Relaxed surfaces of GeGa3O6 (Ia-3)

Miller indices refer to the conventional cell with roughly a = 9.4 Å. A slab's termination, or an adsorbate's site, needn't be the most stable one. Unless it was free, the lattice is the bulk crystal's, which may come from another functional.

A (111) slab (48 Ga, 16 Ge and 96 O atoms), relaxed in r2SCAN with the first 74 atoms held:
160
Lattice="13.2951 0 0 6.6476 11.5139 0 0 0 24.0351" pbc="T T F"
O 6.342 0.118 9.963
O 10.022 5.434 9.963
O 3.578 5.962 9.963
O 3.629 0.021 10.099
O 11.462 3.132 10.099
O 4.852 8.36 10.099
O 13.041 5.808 10.182
O 15.04 8.39 10.182
O 11.804 8.83 10.182
Ga 8.092 1.085 10.483
Ga 3.541 3.963 10.483
Ga 8.309 6.466 10.483
Ga 14.957 6.466 10.483
Ga 11.416 6.842 10.483
Ga 13.512 9.72 10.483
Ge 6.648 3.838 10.661
Ge 13.295 3.838 10.661
Ge 9.971 9.595 10.661
Ge 16.619 9.595 10.661
Ga 1.879 0.834 10.838
Ga 4.986 1.21 10.838
Ga 11.633 1.21 10.838
Ga 9.754 3.713 10.838
Ga 5.203 6.591 10.838
Ga 6.43 9.469 10.838
O 13.55 1.868 11.139
O 8.138 10.359 11.139
O 18.197 10.8 11.139
O 15.128 4.544 11.222
O 9.666 7.655 11.222
O 15.091 10.829 11.222
O 9.717 1.714 11.358
O 3.273 2.242 11.358
O 6.953 7.558 11.358
O 6.698 2.045 11.637
O 5.069 4.691 11.637
O 8.175 4.779 11.637
O 11.767 6.735 12.398
O 14.874 6.823 12.398
O 13.244 9.469 12.398
O 12.99 3.956 12.677
O 16.67 9.272 12.677
O 10.226 9.8 12.677
O 4.852 0.685 12.813
O 10.277 3.859 12.813
O 4.815 6.97 12.813
O 1.745 0.714 12.896
O 11.804 1.155 12.896
O 6.393 9.646 12.896
Ga 13.512 2.044 13.197
Ga 14.74 4.923 13.197
Ga 10.189 7.801 13.197
Ga 8.309 10.304 13.197
Ga 14.957 10.304 13.197
Ga 18.063 10.68 13.197
Ge 3.324 1.919 13.374
Ge 9.971 1.919 13.374
Ge 6.648 7.676 13.374
Ge 13.295 7.676 13.374
Ga 6.43 1.794 13.552
Ga 8.527 4.672 13.552
Ga 4.986 5.048 13.552
Ga 11.633 5.048 13.552
Ga 16.402 7.55 13.552
Ga 11.85 10.429 13.552
O 8.138 2.683 13.853
O 4.902 3.124 13.853
O 15.091 3.153 13.936
O 6.902 5.706 13.853
O 8.481 8.382 13.936
O 16.314 11.493 13.936
O 16.364 5.551 14.072
O 9.921 6.08 14.072
O 13.6 11.396 14.072
O 13.41 1.733 7.079
O 8.091 10.548 7.079
O 18.385 10.747 7.079
Ge 6.63 0.097 7.412
O 3.421 1.589 7.374
O 10.209 2.169 7.374
Ge 3.416 5.724 7.412
Ge 9.897 5.693 7.412
O 6.313 7.757 7.374
O 6.459 2.085 7.459
O 8.26 4.552 7.459
O 11.658 4.588 7.501
O 5.223 4.878 7.459
O 16.788 7.802 7.501
O 11.44 10.638 7.501
Ge 0 0 7.831
Ga 8.34 2.673 7.873
Ga 4.793 2.955 7.873
Ga 6.81 5.886 7.873
Ga 10.323 0.3 8.017
Ga 1.746 2.424 8.017
Ga 11.935 2.773 8.017
Ga 7.874 8.79 8.017
Ga 18.221 8.95 8.017
Ga 9.729 11.305 8.017
Ga 12.942 5.707 8.231
Ga 15.177 8.355 8.231
Ga 11.767 8.966 8.231
O 14.6 6.513 8.298
O 11.635 7.127 8.298
O 13.65 9.388 8.298
O 8.57 0.806 8.629
O 3.061 3.689 8.629
O 8.312 7.019 8.629
O 13.681 3.615 8.85
O 9.586 9.372 8.85
O 16.619 10.04 8.85
O 1.465 0.763 8.981
O 11.902 0.887 8.981
O 6.576 9.864 8.981
O 5.247 2.937 9.78
O 8.128 3.075 9.78
O 6.568 5.501 9.78
O 13.375 6.013 14.255
O 11.815 8.438 14.255
O 14.696 8.577 14.255
O 13.366 1.65 15.054
O 8.041 10.627 15.054
O 18.478 10.751 15.054
O 3.324 1.473 15.185
O 10.357 2.142 15.185
O 6.262 7.898 15.185
O 11.63 4.495 15.406
O 16.882 7.825 15.406
O 11.373 10.708 15.406
O 6.293 2.126 15.737
O 8.308 4.387 15.737
O 5.342 5.001 15.737
Ga 8.176 2.548 15.804
Ga 4.766 3.159 15.804
Ga 7.001 5.807 15.804
Ga 10.213 0.209 16.018
Ga 1.722 2.564 16.018
Ga 12.069 2.724 16.018
Ga 8.007 8.74 16.018
Ga 18.197 9.09 16.018
Ga 9.62 11.214 16.018
Ge 0 0 16.204
Ga 13.133 5.628 16.162
Ga 15.15 8.559 16.162
Ga 11.603 8.84 16.162
O 8.503 0.876 16.534
O 3.155 3.712 16.534
O 8.285 6.926 16.534
Ge 10.046 5.821 16.623
Ge 16.526 5.79 16.623
O 14.719 6.636 16.576
O 11.683 6.962 16.576
O 13.483 9.429 16.576
Ge 13.313 11.417 16.623
O 13.63 3.757 16.662
O 9.734 9.345 16.662
O 16.521 9.925 16.662
O 1.558 0.767 16.956
O 11.852 0.966 16.956
O 6.533 9.781 16.956

A (110) slab (24 Ga, 8 Ge and 48 O atoms), relaxed in r2SCAN with the first 33 atoms held:
80
Lattice="8.1416 0 0 -2.7139 7.6759 0 0 0 26.0957" pbc="T T F"
O -0.38 2.045 10.548
Ge 4.071 0 10.599
Ge -1.357 3.838 10.599
O 5.808 5.631 10.65
Ga 1.534 1.794 10.816
O 6.087 0.118 10.904
O 3.592 1.97 10.853
Ga -1.18 6.591 12.044
O 5.808 2.897 12.127
O 3.592 4.992 12.09
O -0.38 4.691 12.177
Ga 6.962 1.21 12.261
O 1.835 3.124 12.344
Ga 1.534 5.048 12.261
O 0.796 0.685 12.395
O 0.796 6.97 12.432
Ga 3.893 3.004 12.478
O 6.223 0.021 13.618
Ga 6.607 3.963 13.705
O -2.054 5.962 13.668
O 3.373 1.596 13.872
Ge 1.357 1.919 13.923
Ge 4.071 5.757 13.923
O -0.66 2.242 13.973
Ga 1.534 7.55 14.14
O 4.632 3.817 14.228
O 2.054 5.551 14.177
Ga 6.962 0.834 15.367
O -0.796 4.544 15.414
O 0.878 0.714 15.501
O 1.918 3.153 15.451
Ga 3.893 2.628 15.585
Ga -1.534 6.466 15.585
Ge 0.684 1.906 6.498
O 0.685 3.735 7.112
O 3.807 2.265 7.21
Ge 4.268 5.999 7.246
O 6.022 5.325 7.434
Ga 3.44 0.525 7.527
O 7.085 1.916 7.467
O 1.554 0.658 7.724
Ga -1.14 3.768 7.698
O 0.542 6.372 7.809
Ga 1.397 4.758 8.636
Ga -1.272 6.631 8.612
O 3.482 4.907 8.661
O 4.727 7.12 8.782
Ga 3.75 2.961 8.915
O 4.7 0.517 8.969
Ga 6.536 1.133 9.092
O 5.67 3.07 9.341
O -0.416 4.614 9.321
O 1.942 3.084 9.471
Ga 3.934 5.974 10.316
O -0.533 7.544 10.291
O 1.785 5.84 10.417
O 4.544 6.471 15.726
O 0.374 6.863 15.718
O 5.039 0.845 15.751
Ga 1.225 5.034 15.906
O 7.302 2.051 16.779
O 5.026 3.628 16.766
Ga 1.223 2.196 17.017
O 3.127 1.765 17.178
Ge -1.269 3.902 17.193
O 2.316 6.128 17.193
Ge 4.057 0.056 17.343
O 0.591 4.057 17.502
O -1.821 5.707 17.45
Ga 4.154 5.725 17.615
Ga 4.539 2.843 18.455
O 5.114 1.038 18.553
Ga 7.009 1.341 18.602
O 0.237 7.073 18.612
Ga -1.551 7.248 18.618
O 0.815 1.426 18.691
O 3.559 4.343 18.813
O 4.696 7.14 18.785
O 6.448 3.202 18.887
Ga 1.57 4.801 19.453

A (211) slab (36 Ga, 12 Ge and 72 O atoms), relaxed in r2SCAN with the first 46 atoms held:
120
Lattice="8.1416 0 0 0 13.2951 0 0 0 26.2852" pbc="T T F"
Ge 1.357 3.324 10.933
Ge 1.357 9.971 10.933
O 7.346 12.99 10.912
O 3.51 6.953 10.955
Ga 1.18 0.217 11.059
O 3.373 9.666 11.051
O 6.306 5.069 11.647
O 6.223 8.175 11.618
O 1.918 11.804 11.639
O 2.334 1.745 11.786
Ga 4.248 5.203 11.767
O 2.334 4.852 11.874
Ga 3.893 11.416 12.018
Ga 4.248 1.662 12.144
O 6.306 1.833 12.088
Ga 4.248 8.309 12.144
O 0.66 6.698 12.529
O 4.768 13.041 12.647
O 0.38 3.273 12.727
Ga 6.962 9.754 12.727
O 4.549 3.578 12.802
Ge 6.785 0 12.852
Ge 6.785 6.648 12.852
O 0.878 9.717 12.903
Ga 6.607 3.541 12.978
O 5.048 10.022 12.978
O 0.66 0.254 13.058
O 4.768 6.597 13.175
Ga 1.18 4.986 13.561
O 7.263 11.462 13.617
Ga 1.18 11.633 13.561
Ga 1.534 1.879 13.686
O 3.094 8.444 13.831
Ga 1.18 8.092 13.937
O 3.094 11.55 13.919
O 3.51 1.491 14.065
O 7.346 5.12 14.087
O 7.263 8.226 14.058
Ga 4.248 13.078 14.646
O 2.054 3.629 14.654
O 6.223 0.305 14.793
Ge 4.071 3.324 14.771
O 1.918 6.342 14.75
Ge 4.071 9.971 14.771
O 6.087 3.019 14.889
Ga 3.893 6.865 14.897
Ga 7.198 0.081 6.627
O 1.177 3.428 7.121
O 1.002 0.35 7.231
Ge 7.016 9.997 7.198
Ga 1.848 1.867 7.816
O 3.728 1.593 7.899
O 3.545 11.875 7.897
O 8.015 8.644 8.06
O 7.839 11.516 8.093
Ga 1.587 12.114 8.215
Ga 1.365 4.648 8.4
O 3.455 8.559 8.356
Ga 1.63 8.313 8.547
Ge 4.345 6.648 8.61
O 5.995 0.081 8.709
O 1.82 6.375 8.803
O 5.865 9.897 8.838
Ge 4.128 0.026 8.969
O 6.249 3.099 9.091
Ga 3.892 10.281 9.079
Ga 4.331 2.971 9.151
O 1.829 10.412 9.189
O 6.216 6.749 9.257
O 2.418 3.321 9.417
O 2.273 0.052 9.512
Ga 6.631 11.68 9.669
Ga 6.517 4.874 9.794
Ga 6.977 8.461 9.785
O 4.516 4.747 9.863
Ga 6.66 1.479 10.068
O 0.326 4.706 10.053
O 0.37 1.878 10.224
O 4.658 11.788 10.228
O 4.567 1.423 10.29
O 0.934 8.225 10.377
O 7.59 10.269 10.798
Ga 1.666 6.477 10.872
O 4.391 5.041 15.254
O 0.926 1.375 15.429
O 5.021 8.545 15.405
O 5.103 11.405 15.431
O 0.834 11.897 15.388
Ga 6.946 11.858 15.64
O 0.848 8.731 15.782
Ga 6.98 1.72 16.1
Ga 7.304 7.993 16.095
O 3.224 13.173 16.191
Ga 6.861 4.676 16.264
O 3.023 10.102 16.27
O 7.976 6.173 16.411
O 3.639 2.818 16.461
Ga 1.644 3.012 16.621
Ga 1.112 10.388 16.59
Ge 1.358 0.003 16.713
O 7.946 3.247 16.73
O 3.633 6.974 16.915
O 7.357 10.522 16.937
O 7.625 0.024 17.001
Ga 4.002 5.074 17.161
Ga 4.714 8.467 17.329
O 2.174 4.718 17.446
Ga 3.851 1.189 17.491
Ge 1.314 6.408 17.532
O 5.717 1.541 17.567
O 5.668 4.743 17.63
O 6.407 7.938 17.632
Ga 3.649 11.443 17.591
O 1.948 1.409 17.798
O 1.751 11.772 17.784
O 4.74 10.07 18.278
Ga 6.238 13.271 18.444
O 4.37 12.912 18.471
Ge 6.761 10.235 18.914
O 6.847 11.968 19.445

A (321) slab (60 Ga, 20 Ge and 120 O atoms), relaxed in r2SCAN with the first 79 atoms held:
200
Lattice="8.1416 0 0 -2.7139 20.3086 0 0 0 27.2924" pbc="T T F"
O 2.334 1.114 11.25
O 0.796 11.538 11.196
O 3.592 6.296 11.341
Ga 1.534 6.118 11.363
O 1.918 16.399 11.412
O 2.054 4.141 11.495
O 3.592 9.557 11.52
Ge 4.071 4.352 11.745
O -0.38 9.301 11.701
Ga 1.534 9.666 11.663
Ge -1.357 14.506 11.745
O 4.768 14.828 11.687
O 0.66 14.184 11.803
Ga 3.893 19.346 11.827
O -2.334 19.711 11.789
O 6.087 4.563 11.995
O 1.835 19.455 11.971
O 4.549 2.407 12.149
Ga 6.607 2.586 12.127
O 3.51 12.613 12.078
O 5.808 7.59 12.24
O 4.632 17.474 12.295
O 1.835 7.875 12.372
O 0.38 2.437 12.462
Ga 3.893 7.805 12.538
Ga -1.534 17.96 12.538
Ga 1.534 12.645 12.62
O 6.087 10.99 12.694
O -0.796 16.173 12.785
Ga 6.962 6.04 12.919
Ge 1.357 0.725 13.001
Ge 4.071 10.88 13.001
Ga 1.18 15.72 13.084
O 0.796 5.587 13.218
O 2.054 10.769 13.309
Ga 6.607 9.114 13.383
Ga 1.534 3.8 13.465
Ga 4.248 13.954 13.465
O -0.38 19.323 13.541
O -1.835 13.884 13.631
O 3.51 4.285 13.708
O 2.334 14.17 13.762
O 4.632 9.146 13.925
Ga 1.534 19.173 13.876
O 3.592 19.352 13.853
O 6.306 2.304 14.032
O 2.054 17.196 14.008
O 2.334 2.048 14.214
Ga 4.248 2.413 14.176
O -0.66 7.575 14.2
O 3.373 6.931 14.316
Ge 1.357 7.253 14.258
Ga -1.534 12.093 14.34
O 0.38 12.458 14.302
Ge 4.071 17.407 14.258
O 4.549 12.202 14.483
O -2.054 17.618 14.508
O 6.223 5.36 14.591
Ga -1.534 15.642 14.64
O 4.549 15.463 14.662
O 0.38 0.337 14.753
O -0.796 10.221 14.807
O 4.549 0.622 14.884
O 0.38 15.492 14.975
Ga 6.607 0.552 15.05
Ga 4.248 5.392 15.132
Ga 1.18 10.707 15.05
O 0.66 3.737 15.206
O 1.918 8.92 15.297
Ga -1.18 19.095 15.432
Ge 6.785 3.627 15.514
Ge 1.357 13.781 15.514
Ga 3.893 8.467 15.596
O 0.796 18.642 15.731
O 4.768 3.516 15.822
Ga 1.18 1.861 15.896
Ga 6.962 6.701 15.978
Ga 1.534 16.855 15.978
O 2.334 12.07 16.053
Ga 1.62 17.913 6.04
O 1.357 19.678 6.565
O 3.563 17.463 7.38
O 3.922 5.094 7.746
Ge 4.093 15.707 7.705
Ge 0.984 4.968 7.797
Ga 6.631 9.674 7.885
Ga 4.552 0.147 8.042
Ge 7.288 1.653 8.431
O -0.651 4.952 8.401
O 3.715 20.267 8.39
Ga 3.651 3.521 8.606
O 3.438 8.211 8.566
O 5.292 13.756 8.648
Ga 4.385 18.517 8.616
O 4.272 1.775 8.94
O 1.808 3.504 8.862
O -0.332 8.242 8.932
Ge 1.262 11.694 8.92
O 0.577 13.628 8.906
O -1.878 18.737 8.871
Ga 3.941 6.432 8.984
Ga 1.515 8.056 8.95
O -0.743 11.347 9.061
Ga -1.215 13.243 9.073
O 0.788 16.94 9.158
O 5.063 16.562 9.275
O 0.618 1.121 9.39
O 1.858 6.311 9.456
O 3.682 11.589 9.484
Ga -1.171 17.064 9.465
Ga 3.871 9.779 9.64
O 0.957 19.721 9.618
O 5.687 6.611 9.661
O 3.011 14.827 9.701
O 1.796 9.634 9.806
Ga 6.537 4.855 9.938
Ga 1.125 15.109 9.947
O 5.79 9.46 9.989
O 4.632 4.152 10.072
Ga 4.181 13.252 10.07
Ga -1.147 19.984 10.098
O -0.903 15.345 10.205
O 3.274 18.22 10.233
Ga 1.071 2.714 10.434
O 7.339 3.147 10.351
Ge 6.74 7.883 10.417
Ge 1.39 18.123 10.517
Ga 3.878 16.272 10.804
Ga 4.33 0.943 10.866
Ga -1.084 10.994 10.944
O -1.719 12.906 10.941
O -0.48 18.149 10.984
O -0.36 6.446 11.13
O 6.236 0.828 11.264
O 0.826 6.562 16.121
O 3.558 17.386 16.136
O 5.058 6.881 16.299
O 7.317 1.981 16.399
O 4.897 9.906 16.432
O 2.184 0.356 16.521
Ga 4.226 11.902 16.488
O 2.397 15.098 16.485
O -1.908 15.65 16.482
O 6.331 11.97 16.556
Ga 4.305 15.484 16.614
O 3.187 19.958 16.719
Ge 4.022 0.008 16.815
Ga 1.329 4.72 16.831
O 3.126 5.372 16.779
Ge -1.329 10.156 16.78
O 7.061 4.837 16.858
O -0.885 8.317 16.912
O 0.57 10.387 16.993
O 2.174 2.985 17.098
Ga 1.183 8.42 17.131
O 0.426 13.518 17.059
O -1.907 18.412 17.088
O 3.067 8.161 17.403
O 4.517 13.687 17.387
Ga 3.956 3.316 17.534
O 0.489 16.627 17.524
Ga 4.198 18.526 17.673
O 4.687 1.574 17.763
Ga 1.494 11.831 18.04
Ge -1.428 16.582 18.013
Ga 6.576 1.222 18.071
Ge 3.966 6.38 18.159
O 3.32 11.022 18.208
Ga -1.332 13.138 18.154
Ga 4.317 9.444 18.288
O 4.815 16.578 18.281
O 0.726 19.5 18.342
O 4.899 4.695 18.518
Ga 0.973 14.824 18.463
Ga -1.257 19.711 18.529
O 0.753 4.67 18.607
O 6.28 9.903 18.598
O 4.918 20.054 18.551
Ga 6.868 4.555 18.742
O -0.94 14.909 18.807
O 5.004 7.744 18.919
Ga 6.875 8.004 18.9
O 0.656 8.128 18.931
O 2.28 13.352 18.952
Ga 1.015 17.769 19.028
O -0.086 12.033 19.073
O 2.931 18.078 19.099
O 7.134 2.676 19.152
Ge 4.054 13.501 19.183
O -0.918 17.796 19.349
Ga 1.021 6.331 19.392
O 5.483 12.514 19.448
O 1.56 1.009 19.482
O 2.817 6.285 19.502
O 7.225 6.24 19.634
O 1.61 16.032 19.745
Ga 3.449 16.375 19.651
Ge 0.784 2.436 20.091
O 4.19 14.853 20.273
Ga -1.24 11.126 20.414
